Relaxed structures: amorphous SiO2/HfO2 with an oxide layer of 75% Dy and 25% V

Each slab has the added oxide between SiO2 below and HfO2 above. Learned potentials melted, quenched and relaxed it. DFT then relaxed only its middle, for up to 12 steps.

A slab (Dy6Hf24O110Si24V2), relaxed in r2SCAN:
166
Lattice="10.5 0 0 0 10.5 0 0 0 29" pbc="T T F"
O 9.89 1.242 5.043
O 2.17 0.05 5.084
O 4.675 0.869 5.109
O 7.197 1.579 5.286
O 4.207 8.718 5.446
O 5.341 3.475 5.564
Si 0.76 0.581 5.737
Si 3.661 10.243 5.714
Si 5.706 1.906 5.829
O 4.379 6.017 5.823
O 2.787 3.875 5.926
Si 8.631 1.666 6.037
Si 4.265 4.461 6.278
Si 4.683 7.5 6.436
O 0.191 9.733 6.443
O 8.65 3.185 6.626
O 0.354 4.46 6.594
O 1.183 1.843 6.662
O 6.298 7.531 6.698
Si 1.56 3.396 6.873
O 8.454 5.859 7
Si 9.352 4.511 7.229
O 8.646 0.603 7.279
O 3.704 10.429 7.339
O 5.608 1.663 7.446
Si 7.62 7.162 7.585
O 8.622 8.437 7.582
Si 9.533 9.768 7.586
O 3.813 7.754 7.792
O 4.452 4.374 7.903
Si 4.726 0.668 8.369
O 2.054 3.38 8.418
O 9.582 4.357 8.826
Si 3.157 4.475 8.928
O 7.306 6.774 9.126
O 10.125 9.873 9.109
O 2.557 5.975 9.18
O 3.679 1.44 9.331
Si 3.542 7.313 9.317
O 5.676 10.22 9.292
O 4.878 6.686 10.01
O 3.024 8.517 10.175
Si 9.65 3.678 10.293
O 8.293 2.773 10.42
O 3.564 3.954 10.374
Si 6.396 6.955 10.447
O 0.429 2.655 10.475
Si 3.945 2.399 10.59
O 5.548 2.444 10.637
Si 0.063 9.647 10.632
Si 6.018 9.982 10.898
O 6.635 8.459 11.024
O 1.2 0.252 11.092
O 0.617 8.208 11.089
Si 7.027 2.217 11.238
O 7.133 0.608 11.365
O 9.846 4.858 11.36
Si 1.249 1.836 11.605
O 6.741 5.826 11.591
O 2.889 1.971 11.751
O 9.38 9.827 11.795
O 4.761 10.141 11.855
Dy 0.669 6.304 12.041
Dy 2.91 9.212 12.177
O 6.903 3.218 12.528
O 4.609 4.683 12.733
Si 6.253 4.706 12.662
O 2.979 6.992 12.771
O 0.655 2.199 13.051
O 1.923 4.747 13.265
V 9.961 9.171 13.321
Si 3.364 5.545 13.386
O 0.994 9.659 13.501
O 9.975 7.409 13.631
O 6.727 5.05 14.181
Hf 0.808 3.522 14.534
O 9.352 4.151 14.602
O 9.058 9.875 14.643
O 3.674 9.417 14.841
O 3.891 5.635 14.932
Si 7.862 4.343 15.194
O 2.372 2.863 15.504
O 4.792 1.45 15.657
O 0.002 1.566 15.724
Dy 4.49 3.57 15.756
Dy 4.419 7.579 15.806
O 7.147 3.03 15.867
O 1.004 5.532 15.908
Dy 9.894 6.902 15.866
Si 4.4 10.428 15.913
V 9.97 0.027 16.101
O 0.499 9.085 16.139
O 7.989 5.646 16.183
O 5.685 9.408 16.297
O 8.607 0.033 17.201
O 3.369 10.488 17.286
O 3.042 7.43 17.478
Dy 1.858 2.157 17.556
O 3.185 4.084 17.577
O 5.69 4.058 17.698
O 5.719 7.27 17.697
O 8.324 7.559 17.695
O 0.511 3.864 17.821
O 0.629 0.306 17.856
Hf 7.02 2.397 17.892
Hf 1.717 5.534 17.911
O 0.501 7.309 17.884
Hf 1.757 9.045 18.005
Hf 6.974 9.156 17.978
O 6.117 0.546 18.115
O 8.222 4.001 18.09
Hf 7.201 5.75 18.155
O 8.523 1.937 19.196
O 3.371 2.059 19.197
Hf 4.482 0.408 19.299
Hf 4.391 3.943 19.304
Hf 4.38 7.368 19.315
Hf 9.751 0.422 19.366
Hf 9.761 3.851 19.366
Hf 9.622 7.508 19.382
O 3.276 9.166 19.445
O 3.235 5.718 19.47
O 8.51 9.285 19.51
O 8.546 5.828 19.638
O 5.839 2.397 19.745
O 0.573 5.575 19.743
O 5.818 9.041 19.69
O 0.506 2.143 19.815
O 5.798 5.686 19.767
O 0.609 9.104 19.754
O 4.668 0.423 21.435
O 9.918 0.421 21.429
O 4.677 3.917 21.434
O 9.928 3.91 21.43
O 4.67 7.426 21.438
O 9.921 7.42 21.431
O 1.946 0.421 21.629
O 7.195 0.419 21.631
O 1.955 3.918 21.623
O 7.204 3.918 21.622
O 1.948 7.42 21.63
O 7.196 7.421 21.632
Hf 0.833 2.17 21.915
Hf 6.083 2.17 21.918
Hf 0.839 5.666 21.913
Hf 6.088 5.667 21.919
Hf 0.832 9.171 21.916
Hf 6.081 9.171 21.923
Hf 3.416 0.421 23.02
Hf 8.668 0.419 23.016
Hf 3.42 3.918 23.017
Hf 8.672 3.915 23.014
Hf 3.418 7.42 23.02
Hf 8.671 7.418 23.016
O 2.269 2.173 23.444
O 4.711 2.171 23.392
O 7.521 2.171 23.444
O 9.961 2.165 23.389
O 2.275 5.667 23.443
O 4.715 5.669 23.388
O 7.527 5.666 23.443
O 9.966 5.664 23.382
O 2.269 9.171 23.443
O 4.71 9.175 23.395
O 7.522 9.169 23.446
O 9.962 9.17 23.386

A slab (Dy6Hf24O110Si24V2), relaxed in r2SCAN:
166
Lattice="10.5 0 0 0 10.5 0 0 0 29" pbc="T T F"
O 2.688 8.373 5.044
O 8.114 7.74 5.141
O 5.634 8.903 5.083
O 8.917 5.226 5.376
O 0.233 7.231 5.365
O 9.83 2.774 5.588
O 2.514 5.866 5.713
Si 4.132 8.754 5.745
O 7.098 3.295 5.792
Si 9.237 6.753 5.803
O 1.936 1.716 5.864
Si 1.753 7.309 5.891
Si 7.04 8.724 5.887
O 4.945 4.82 6.034
O 4.581 2.198 6.053
Si 8.638 3.799 6.089
O 7.721 10.191 6.107
Si 0.407 1.832 6.415
O 3.812 10.216 6.353
O 10.269 0.332 6.46
Si 5.612 3.394 6.457
Si 3.354 1.25 6.565
Si 3.883 5.871 6.609
O 4.424 7.41 6.633
Si 8.854 0.055 7.219
O 9.16 6.843 7.426
O 6.888 8.104 7.409
O 1.863 7.658 7.51
O 8.757 3.938 7.716
O 0.353 2.418 7.954
O 3.043 1.366 8.133
O 8.46 1.379 8.069
O 5.71 3.415 8.062
O 3.432 5.638 8.164
Si 8.254 7.881 8.281
O 9.001 9.326 8.264
Si 9.342 2.672 8.547
Si 2.546 6.866 8.789
O 3.441 8.052 9.424
Si 2.855 1.98 9.64
Si 5.673 3.069 9.656
O 7.945 7.362 9.76
O 2.03 3.309 9.899
O 1.583 6.239 9.899
O 4.42 2.175 10.094
O 9.446 3.016 10.14
O 6.987 2.233 10.195
O 5.694 4.467 10.523
O 2.06 1.007 10.753
O 5.66 8.211 10.777
Si 4.07 8.309 10.882
Si 7.143 7.702 11.129
Si 8.214 2.586 11.202
O 3.618 9.745 11.435
Si 2.01 6.279 11.457
Dy 0.981 2.998 11.749
O 3.461 7.043 11.762
Si 6.408 4.802 11.94
O 7.017 6.325 12.013
O 8.999 1.534 12.098
O 7.724 3.848 12.086
O 2.248 4.855 12.141
O 0.88 7.204 12.121
O 7.879 8.728 12.07
O 0.786 9.69 12.103
Si 2.268 10.449 12.102
Dy 9.21 10.027 12.919
O 2.075 1.339 13.136
O 5.511 4.802 13.269
Si 1.224 8.293 13.3
O 2.526 9.318 13.55
O 0.317 3.913 13.687
Dy 3.421 5.306 14.003
O 10.381 8.561 14.229
O 1.888 7.039 14.394
Dy 6.675 6.417 14.575
O 5.671 9.569 14.723
O 9.301 6.003 14.8
O 4.633 6.914 14.771
V 2.389 1.773 14.884
O 3.036 3.309 14.93
O 8.334 10.413 14.901
Si 10.052 4.524 14.953
Dy 3.684 8.761 15.367
O 3.481 0.733 15.477
O 9.057 3.468 15.586
Si 6.87 10.108 15.612
Hf 0.282 7.189 15.729
O 1.03 1.539 16.064
O 0.701 5.071 16.196
O 6.493 5.171 16.206
Dy 9.167 1.531 16.281
O 6.681 1.05 16.362
O 1.59 8.62 16.447
O 7.062 8.755 16.64
O 4.826 7.501 17.55
O 10.099 7.358 17.661
O 2.791 3.219 17.939
O 8.479 0.285 17.962
O 5.489 3.023 18.039
O 8.036 3.089 18.018
Hf 6.666 4.681 18.015
Hf 1.818 1.353 18.068
O 3.019 10.156 18.052
Hf 1.405 4.719 18.177
O 2.286 6.579 18.181
V 6.248 8.183 18.16
O 7.322 6.747 18.315
Hf 6.689 1.383 18.378
Hf 1.363 8.563 18.421
O 5.855 10.006 18.398
O 0.299 2.751 18.512
O 0.486 10.465 18.634
O 5.094 5.106 19.327
O 10.333 5.135 19.345
Hf 9.103 6.843 19.444
Hf 4.09 3.191 19.537
Hf 3.861 6.675 19.521
Hf 9.216 3.351 19.608
Hf 4.243 10.09 19.649
Hf 9.233 10.085 19.624
O 5.244 8.203 19.84
O 5.205 1.417 19.885
O 10.422 8.351 19.91
O 7.903 8.573 19.937
O 2.651 1.511 19.974
O 2.634 4.847 20.016
O 7.91 4.92 19.974
O 2.705 8.473 20.026
O 8.136 1.483 20.088
O 3.827 3.216 21.683
O 9.078 3.208 21.686
O 3.833 6.708 21.683
O 9.082 6.711 21.683
O 3.832 10.206 21.686
O 9.081 10.208 21.685
O 1.302 3.209 21.881
O 6.552 3.209 21.88
O 1.308 6.711 21.875
O 6.557 6.71 21.882
O 1.305 10.21 21.881
O 6.555 10.208 21.877
Hf 2.418 1.46 22.17
Hf 7.669 1.459 22.169
Hf 2.421 4.96 22.167
Hf 7.669 4.96 22.169
Hf 2.424 8.46 22.169
Hf 7.673 8.46 22.17
Hf 5.081 3.209 23.267
Hf 10.332 3.208 23.269
Hf 5.086 6.709 23.269
Hf 10.339 6.709 23.265
Hf 5.089 10.207 23.267
Hf 10.336 10.207 23.269
O 3.792 1.465 23.638
O 9.041 1.46 23.642
O 3.789 4.962 23.644
O 9.042 4.962 23.64
O 3.797 8.459 23.643
O 9.048 8.461 23.643
O 0.982 1.458 23.696
O 6.232 1.458 23.692
O 0.982 4.96 23.69
O 6.231 4.958 23.694
O 0.988 8.458 23.692
O 6.238 8.461 23.695

A slab (Dy6Hf24O110Si24V2), relaxed in r2SCAN:
166
Lattice="10.5 0 0 0 10.5 0 0 0 30" pbc="T T F"
O 8.064 9.692 5.452
O 6.904 7.275 5.693
O 8.141 2.042 5.893
O 1.685 6.778 5.963
O 9.667 7.594 5.968
O 1.143 9.414 5.957
O 4.306 6.373 6.09
Si 8.178 8.204 6.157
O 1.596 1.596 6.271
O 2.412 4.269 6.331
Si 8.206 0.493 6.447
Si 0.683 7.931 6.491
O 10.346 3.455 6.646
Si 2.838 5.842 6.617
Si 5.647 7.048 6.746
Si 0.858 0.258 6.839
Si 1.409 3.101 6.904
O 9.749 0.4 6.961
Si 8.802 3.103 6.97
O 8.108 4.556 7.145
O 6.993 0.261 7.542
O 5.395 8.51 7.475
O 7.948 8.412 7.778
O 6.148 6.028 7.894
O 0.767 7.976 8.121
O 2.857 6.079 8.211
Si 6.639 9.309 8.21
O 8.52 2.298 8.367
O 1.36 10.481 8.362
O 1.627 2.932 8.491
Si 7.375 5.182 8.462
Si 0.899 9.18 9.212
O 6.852 3.969 9.396
O 8.352 6.018 9.421
Si 7.64 2.611 9.746
Si 2.671 6.583 9.734
O 6.602 9.309 9.801
Si 1.671 3.742 9.934
O 2.101 8.107 10.037
O 1.643 5.372 10.146
O 6.48 1.655 10.393
O 10.414 9.419 10.396
O 4.098 6.465 10.512
O 3.043 3.219 10.632
O 0.429 3.294 10.85
Si 8.081 6.128 11.025
O 8.52 2.821 11.076
Si 7.041 8.795 11.268
O 6.535 5.764 11.405
O 8.253 7.703 11.362
O 9.22 5.248 11.748
Si 5.172 6.616 11.723
Si 9.679 3.677 11.806
Si 5.848 1.784 11.892
O 5.706 8.143 11.908
O 4.83 0.546 12.056
Dy 0.915 8.494 12.145
O 7.651 10.021 12.102
Si 3.409 3.158 12.2
O 5.027 3.152 12.23
O 2.486 9.793 12.432
O 2.766 1.849 12.947
O 1.833 6.737 12.9
Si 3.517 0.319 13.037
O 6.941 1.739 13.15
O 2.665 4.269 13.137
O 4.47 6.151 13.093
O 9.97 3.238 13.321
Si 7.556 0.253 13.511
Si 2.94 5.866 13.622
O 9.029 0.753 14.086
O 10.294 8.9 14.057
O 7.874 4.904 14.247
O 3.961 0.11 14.548
Dy 1.226 2.864 14.564
O 6.834 10.045 14.704
Si 10.19 10.336 14.793
O 1.078 0.639 14.87
Dy 8.122 2.813 15.132
O 2.899 5.81 15.212
V 8.347 5.771 15.578
O 10.094 5.768 15.593
O 8.212 7.517 15.644
O 5.809 2.814 15.728
Hf 10.48 7.742 15.945
O 1.871 8.294 15.931
O 3.049 2.707 15.964
O 10.134 2.637 16.053
Dy 2.762 10.268 16.236
O 9.709 9.871 16.303
V 4.494 3.225 16.622
Dy 7.322 9.297 16.568
O 7.612 4.835 16.79
Dy 3.386 7.02 16.963
O 7.996 1.42 17.145
O 4.66 4.924 17.134
O 5.193 8.811 17.066
Hf 10.114 1.486 17.7
O 1.55 0.829 17.77
O 10.324 7.517 17.869
O 4.752 2.305 18.163
O 2.977 9.017 18.263
O 7.069 6.893 18.379
Hf 6.096 5.2 18.564
O 2.173 6.322 18.624
Hf 6.693 1.683 18.73
O 6.924 10.109 18.739
O 7.306 3.588 18.884
O 10.169 2.96 18.985
Hf 4.969 9.04 19.005
O 4.638 7.014 19.25
O 10.171 10.486 19.279
Hf 1.845 10.259 19.522
O 3.962 0.238 19.647
Hf 0.419 6.907 19.633
O 4.215 4.279 19.841
O 9.351 5.557 19.96
O 8.227 1.557 20.134
Hf 8.834 3.599 20.191
Hf 7.821 6.938 20.212
Hf 8.46 10.039 20.23
Hf 3.863 2.262 20.264
Hf 3.246 5.935 20.257
O 9.35 8.23 20.317
O 1.483 8.453 20.55
O 1.945 1.55 20.585
O 5.755 1.743 20.622
O 6.707 5.265 20.611
O 1.402 5.289 20.713
O 6.677 8.614 20.653
O 2.766 3.318 22.269
O 8.022 3.314 22.277
O 2.77 6.813 22.269
O 8.021 6.808 22.274
O 2.766 10.311 22.268
O 8.015 10.317 22.276
O 0.242 3.318 22.473
O 5.492 3.314 22.462
O 0.243 6.817 22.465
O 5.494 6.814 22.47
O 0.236 10.314 22.46
O 5.49 10.317 22.471
Hf 1.352 1.564 22.749
Hf 6.606 1.566 22.76
Hf 1.357 5.068 22.754
Hf 6.608 5.063 22.757
Hf 1.356 8.568 22.75
Hf 6.604 8.565 22.757
Hf 4.018 3.313 23.853
Hf 9.27 3.315 23.863
Hf 4.018 6.813 23.856
Hf 9.271 6.814 23.858
Hf 4.015 10.314 23.855
Hf 9.27 10.313 23.857
O 2.719 1.564 24.221
O 7.972 1.568 24.236
O 2.721 5.069 24.231
O 7.973 5.064 24.235
O 2.723 8.566 24.226
O 7.975 8.564 24.227
O 5.161 1.568 24.281
O 10.414 1.56 24.277
O 5.163 5.06 24.276
O 10.416 5.069 24.282
O 5.164 8.563 24.281
O 10.417 8.567 24.278

A slab (Dy6Hf24O110Si24V2), relaxed in r2SCAN:
166
Lattice="10.5 0 0 0 10.5 0 0 0 29" pbc="T T F"
O 3.106 8.949 5.027
O 0.48 10.253 5.056
O 5.95 8.423 5.179
O 4.925 0.256 5.508
O 8.492 9.428 5.615
Si 4.584 9.181 5.705
O 8.967 1.576 5.757
Si 1.683 9.349 5.75
Si 9.61 0.079 5.935
O 7.892 6.78 5.854
Si 7.364 8.308 6.023
O 0.907 7.991 6.144
O 6.48 2.259 6.271
O 8.209 4.13 6.447
O 10.202 5.732 6.566
Si 5.309 1.259 6.712
Si 8.014 2.541 6.679
Si 8.597 5.654 6.797
O 3.987 2.076 7.081
O 2.145 10.183 7.062
Si 0.682 6.831 7.222
O 4.511 8.769 7.299
O 10.131 0.107 7.492
O 2.105 6.207 7.594
O 7.072 8.589 7.606
O 5.833 0.377 7.975
O 1.533 2.036 8.041
Si 1.116 0.447 8.056
Si 5.747 9.278 8.245
O 8.243 2.182 8.251
Si 3.064 2.583 8.279
O 3.358 4.165 8.346
O 8.265 6.064 8.347
O 0.012 7.313 8.627
Si 2.675 5.5 8.914
O 9.699 4.271 9.204
O 3.709 1.755 9.514
Si 10.259 5.791 9.476
O 1.15 10.344 9.506
Si 8.951 2.881 9.613
O 3.732 6.51 9.641
O 5.442 8.57 9.697
O 1.331 5.388 9.856
Dy 7.26 7.008 9.965
O 10.17 2.094 10.437
O 6.365 5.318 10.511
Si 4.051 7.838 10.547
O 7.673 3.034 10.597
O 2.799 8.852 10.556
O 9.423 6.35 10.781
Si 1.405 9.616 10.927
Si 3.86 2.125 11.074
O 4.996 3.244 11.245
O 0.104 8.658 11.165
Si 6.478 3.93 11.288
O 2.337 2.648 11.396
Si 0.854 1.961 11.59
O 1.205 0.4 11.917
O 4.364 0.798 11.867
Si 9.683 7.562 11.857
O 4.632 7.534 11.979
O 8.105 7.968 12.055
O 6.536 9.876 12.696
O 6.896 4.133 12.824
O 0.317 2.705 12.927
Si 5.308 0.369 13.121
O 2.109 8.588 13.128
O 10.357 7.002 13.192
Si 7.37 8.67 13.442
Si 1.137 7.658 13.935
O 8.633 1.59 14.013
O 5.82 1.663 13.954
Dy 4.095 7.886 14.088
O 4.475 10.018 14.226
Si 9.967 2.492 14.263
O 6.444 7.597 14.257
O 8.575 9.145 14.376
Hf 7.245 3.184 14.499
O 2.111 6.48 14.599
O 9.266 3.781 14.923
O 3.035 2.575 15.328
O 0.345 1.607 15.389
O 0.616 8.243 15.417
Dy 8.517 0.274 15.817
O 6.68 4.588 15.843
Dy 5.128 0.757 16.056
V 2.018 1.637 16.143
O 6.96 2.015 16.232
Dy 7.365 6.64 16.235
V 1.436 6.933 16.3
O 2.924 0.221 16.398
O 0.196 5.845 16.419
O 3.228 7.868 16.419
O 6.739 9.742 16.361
O 1.794 2.459 17.709
Hf 6.819 3.503 17.728
O 5.906 7.336 17.655
O 4.81 2.3 17.788
O 8.679 2.597 17.905
Dy 10.29 4.029 17.945
O 8.255 5.194 17.911
O 8.612 7.846 17.898
O 1.947 5.134 18.017
O 1.265 7.735 17.979
Hf 3.094 9.08 18.042
O 4.937 10.075 18.137
O 8.687 10.389 18.099
O 5.139 4.824 18.198
O 1.336 10.222 18.209
Hf 6.848 9.105 18.326
Hf 3.439 3.814 18.484
Hf 10.211 9.028 18.649
O 3.443 7.572 19.365
O 6.736 2.361 19.511
Hf 5.268 6.406 19.508
Hf 5.016 1.133 19.579
Hf 1.546 1.214 19.643
Hf 8.608 1.4 19.558
Hf 1.635 6.398 19.617
Hf 8.496 6.41 19.599
O 10.44 2.401 19.661
O 3.282 2.391 19.883
O 10.344 5.167 19.861
O 6.871 7.707 19.899
O 10.292 7.642 20.008
O 3.253 10.349 20.009
O 6.797 10.401 19.983
O 3.343 5.121 20.1
O 6.873 5.171 20.11
O 10.249 10.41 20.131
O 1.57 1.033 21.708
O 5.071 1.032 21.712
O 8.571 1.034 21.711
O 1.572 6.285 21.717
O 5.071 6.28 21.714
O 8.574 6.285 21.714
O 1.574 3.757 21.906
O 5.073 3.754 21.908
O 8.574 3.757 21.911
O 1.574 9.005 21.909
O 5.074 9.004 21.906
O 8.572 9.005 21.908
Hf 3.324 4.871 22.197
Hf 6.824 4.869 22.196
Hf 10.323 4.872 22.199
Hf 3.325 10.118 22.191
Hf 6.824 10.12 22.195
Hf 10.322 10.12 22.192
Hf 1.573 2.282 23.294
Hf 5.072 2.282 23.297
Hf 8.573 2.282 23.297
Hf 1.572 7.534 23.302
Hf 5.073 7.533 23.298
Hf 8.572 7.534 23.299
O 3.323 0.987 23.662
O 6.824 0.986 23.669
O 10.323 0.987 23.664
O 3.323 3.428 23.722
O 6.822 3.428 23.723
O 10.326 3.428 23.721
O 3.324 6.237 23.67
O 6.823 6.237 23.667
O 10.322 6.239 23.673
O 3.324 8.679 23.722
O 6.821 8.679 23.722
O 10.322 8.681 23.721

A slab (Dy6Hf24O110Si24V2), relaxed in r2SCAN:
166
Lattice="10.5 0 0 0 10.5 0 0 0 29" pbc="T T F"
O 5.563 3.87 5.048
O 8.309 4.967 5.062
O 2.836 3.386 5.282
O 0.028 6.51 5.321
O 0.514 9.245 5.437
O 0.252 3.848 5.545
O 1.137 1.319 5.74
Si 7.028 4.199 5.75
Si 9.777 5.136 5.784
O 6.629 0.207 5.942
Si 4.324 3.213 5.924
O 9.182 0.542 5.961
O 7.637 2.713 5.958
Si 1.472 2.885 6.018
O 4.456 1.588 6.053
O 4.326 9.26 6.101
Si 0.607 7.782 6.152
Si 0.201 0.11 6.273
Si 5.103 0.162 6.494
Si 7.81 1.194 6.458
O 2.194 7.564 6.47
O 6.644 5.121 7.045
Si 3.623 8.075 7.04
O 4.365 4.037 7.346
O 4.559 6.758 7.254
O 9.522 5.233 7.371
O 10.154 7.907 7.475
O 1.792 2.909 7.61
Si 5.218 5.362 7.813
O 0.399 10.289 7.894
O 5.194 0.178 8.102
O 7.838 1.337 8.059
O 3.38 8.829 8.466
Si 10.381 8.952 8.707
Si 9.713 4.727 8.907
O 8.384 3.822 9.075
Si 1.882 3.065 9.239
Si 4.469 9.74 9.168
Si 7.541 2.449 9.311
O 0.506 3.884 9.437
O 5.307 5.347 9.404
O 5.947 2.817 9.538
O 9.021 9.128 9.61
O 3.312 3.68 9.654
O 0.945 8.229 9.692
O 9.914 6.033 9.849
O 5.42 8.664 9.894
Si 4.862 3.938 10.127
O 3.749 0.209 10.174
O 1.8 1.865 10.397
Si 0.409 7.017 10.684
O 8.08 2.012 10.79
Si 2.811 0.892 11.249
Si 8.722 8.803 11.211
Si 5.808 8.786 11.44
O 1.666 6.596 11.582
O 7.27 8.096 11.579
O 4.837 4.156 11.696
O 9.871 7.759 11.697
O 5.999 10.384 11.69
O 1.9 10.288 11.985
O 8.832 10.089 12.11
O 3.935 1.471 12.341
Si 7.996 2.525 12.342
O 7.968 4.213 12.516
O 4.734 8.246 12.542
Si 5.449 0.963 12.739
O 6.488 2.174 12.892
Dy 2.328 8.214 12.852
Dy 0.016 0.376 13.062
O 9.209 2.08 13.243
Dy 4.12 4.977 13.49
O 6.17 6.035 13.688
V 7.701 5.299 13.832
O 8.738 6.566 13.806
O 1.641 1.637 14.017
O 0.614 8.997 14.077
O 5.479 0.18 14.19
O 2.867 6.648 14.333
Dy 6.01 8.246 14.557
O 2.385 4.073 14.867
Dy 9.76 7.914 15.245
V 2.084 2.435 15.353
O 4.861 4.634 15.494
O 7.994 4.634 15.513
O 0.025 5.398 15.683
O 7.824 8.838 15.654
O 3.513 1.686 16.035
Hf 2.034 5.867 15.984
O 4.419 9.078 15.953
Hf 5.13 0.609 16.093
O 6.191 6.922 16.333
O 0.796 2.392 16.494
Si 9.19 5.096 16.528
O 6.502 1.955 16.553
Si 5.204 5.679 16.621
O 1.107 7.588 16.627
O 3.795 6.47 17.045
O 8.899 6.473 17.378
O 9.24 4.052 17.848
Dy 7.396 8.203 17.815
O 1.825 4.835 17.857
O 5.908 4.876 17.908
Hf 3.983 8.502 17.859
O 5.624 10.016 17.886
O 2.272 9.803 18.037
Hf 6.898 2.97 18.145
O 9.447 9.269 18.124
Hf 0.86 3.062 18.385
Hf 0.774 8.351 18.435
O 5.392 7.557 18.926
O 7.837 1.417 19.035
O 2.55 2.257 18.956
O 2.607 7.516 19.118
O 5.409 2.244 19.151
O 0.185 1.445 19.352
Hf 9.152 5.556 19.532
Hf 9.219 0.109 19.628
O 0.249 6.777 19.567
Hf 5.875 0.43 19.679
Hf 2.182 0.491 19.657
Hf 2.184 5.678 19.664
Hf 5.875 5.822 19.748
O 7.694 6.842 19.681
O 0.496 4.297 20.111
O 7.449 4.311 20.061
O 4.008 4.928 20.128
O 7.45 9.626 20.144
O 4.018 10.02 20.071
O 0.585 9.596 20.174
O 2.238 0.363 21.786
O 5.743 0.36 21.785
O 9.241 0.364 21.786
O 2.247 5.613 21.799
O 5.746 5.612 21.799
O 9.249 5.617 21.805
O 2.242 3.086 21.99
O 5.745 3.085 21.988
O 9.245 3.089 21.994
O 2.247 8.333 21.983
O 5.745 8.331 21.983
O 9.246 8.336 21.991
Hf 0.495 4.204 22.287
Hf 3.994 4.201 22.279
Hf 7.494 4.203 22.284
Hf 3.996 9.449 22.265
Hf 7.494 9.449 22.269
Hf 0.496 9.451 22.267
Hf 2.241 1.611 23.374
Hf 5.743 1.611 23.372
Hf 9.242 1.611 23.375
Hf 2.248 6.867 23.381
Hf 5.745 6.865 23.382
Hf 9.248 6.868 23.387
O 0.49 0.316 23.742
O 3.993 0.318 23.737
O 7.491 0.317 23.742
O 0.492 2.758 23.808
O 3.992 2.759 23.803
O 7.491 2.758 23.806
O 0.503 5.57 23.762
O 3.998 5.57 23.754
O 7.496 5.57 23.759
O 0.5 8.014 23.801
O 3.996 8.015 23.802
O 7.494 8.013 23.803
